Relaxed crystal structures

Na2MgGeTe4 (I-42m), relaxed in r2SCAN+rVV10:
{"group": "I-42m", "cell": {"a": 8.163, "c": 7.032}, "sites": [["Na", "4c", 0, 0.5, 0], ["Mg", "2a", 0, 0, 0], ["Ge", "2b", 0, 0, 0.5], ["Te", "8i", 0.1787, 0.1787, 0.2737]]}

Na2GaAlTe4 (I-42m), relaxed in r2SCAN+rVV10:
{"group": "I-42m", "cell": {"a": 8.179, "c": 6.816}, "sites": [["Na", "4c", 0, 0.5, 0], ["Al", "2a", 0, 0, 0], ["Ga", "2b", 0, 0, 0.5], ["Te", "8i", 0.1746, 0.1746, 0.2497]]}

KNaSc2Te4 (R-3m), relaxed in r2SCAN+rVV10:
{"group": "R-3m", "cell": {"a": 4.246, "c": 46.378}, "sites": [["Na", "3a", 0, 0, 0], ["K", "3b", 0, 0, 0.5], ["Sc", "6c", 0, 0, 0.2541], ["Te", "6c", 0, 0, 0.1144], ["Te", "6c", 0, 0, 0.3773]]}

KNaY2Te4 (R-3m), relaxed in r2SCAN+rVV10:
{"group": "R-3m", "cell": {"a": 4.432, "c": 46.602}, "sites": [["Na", "3a", 0, 0, 0], ["K", "3b", 0, 0, 0.5], ["Y", "6c", 0, 0, 0.2541], ["Te", "6c", 0, 0, 0.1163], ["Te", "6c", 0, 0, 0.3753]]}

KNaLu2Te4 (R-3m), relaxed in r2SCAN+rVV10:
{"group": "R-3m", "cell": {"a": 4.354, "c": 46.546}, "sites": [["Na", "3a", 0, 0, 0], ["K", "3b", 0, 0, 0.5], ["Lu", "6c", 0, 0, 0.2541], ["Te", "6c", 0, 0, 0.1156], ["Te", "6c", 0, 0, 0.376]]}

NaLiLu2Te4 (R-3m), relaxed in r2SCAN+rVV10:
{"group": "R-3m", "cell": {"a": 4.286, "c": 43.289}, "sites": [["Na", "3a", 0, 0, 0], ["Li", "3b", 0, 0, 0.5], ["Lu", "6c", 0, 0, 0.247], ["Te", "6c", 0, 0, 0.1265], ["Te", "6c", 0, 0, 0.3798]]}

Li2LuYTe4 (P-3m1), relaxed in r2SCAN+rVV10:
{"group": "P-3m1", "cell": {"a": 4.252, "c": 14.16}, "sites": [["Lu", "1a", 0, 0, 0], ["Y", "1b", 0, 0, 0.5], ["Li", "2c", 0, 0, 0.2479], ["Te", "2d", "1/3", "2/3", 0.1245], ["Te", "2d", "1/3", "2/3", 0.6299]]}

Li2LuScTe4 (P-3m1), relaxed in r2SCAN+rVV10:
{"group": "P-3m1", "cell": {"a": 4.175, "c": 13.96}, "sites": [["Lu", "1a", 0, 0, 0], ["Sc", "1b", 0, 0, 0.5], ["Li", "2c", 0, 0, 0.2532], ["Te", "2d", "1/3", "2/3", 0.1282], ["Te", "2d", "1/3", "2/3", 0.6207]]}
